Relaxed surfaces of LaMgTeN (R3m)

Miller indices refer to the conventional cell with roughly a = 4.2 Å, c = 19.1 Å. A slab's termination, or an adsorbate's site, needn't be the most stable one. Unless it was free, the lattice is the bulk crystal's, which may come from another functional.

A (11-20) slab with H added as an adsorbate (1 H, 4 La, 4 Mg, 4 N and 4 Te atoms), relaxed in RPBE with the first 8 atoms held:
17
Lattice="7.0869 0 0 -2.4709 6.8138 0 0 0 21.9169" pbc="T T F"
Te 0.932 5.459 5.97
La 0.016 0.101 6.757
Mg 3.885 1.134 6.908
N 5.721 1.76 7.218
Mg 2.397 4.952 8.374
N 4.351 5.529 8.527
Te 2.014 2.162 8.693
La 5.763 3.421 8.756
La 6.92 0.035 10.606
Te 0.832 5.539 10.71
N 5.575 2.158 10.922
Mg 3.602 1.533 11.091
N 4.463 5.319 12.498
La -1.087 3.444 12.691
Mg 2.52 4.854 13.065
H 4.837 5.969 13.216
Te 2.118 2.077 13.399

A (11-20) slab (4 La, 4 Mg, 4 N and 4 Te atoms), relaxed in RPBE with the first 8 atoms held:
16
Lattice="7.0869 0 0 -2.4709 6.8138 0 0 0 21.9169" pbc="T T F"
Te 0.932 5.459 5.97
La 0.016 0.101 6.757
Mg 3.885 1.134 6.908
N 5.721 1.76 7.218
Mg 2.397 4.952 8.374
N 4.351 5.529 8.527
Te 2.014 2.162 8.693
La 5.763 3.421 8.756
La 6.995 0.017 10.658
Te 0.783 5.571 10.729
N 5.586 2.126 10.891
Mg 3.632 1.548 11.046
N 4.489 5.175 12.203
Mg 2.655 4.544 12.517
La -1.216 3.512 12.659
Te 2.172 2.056 13.455
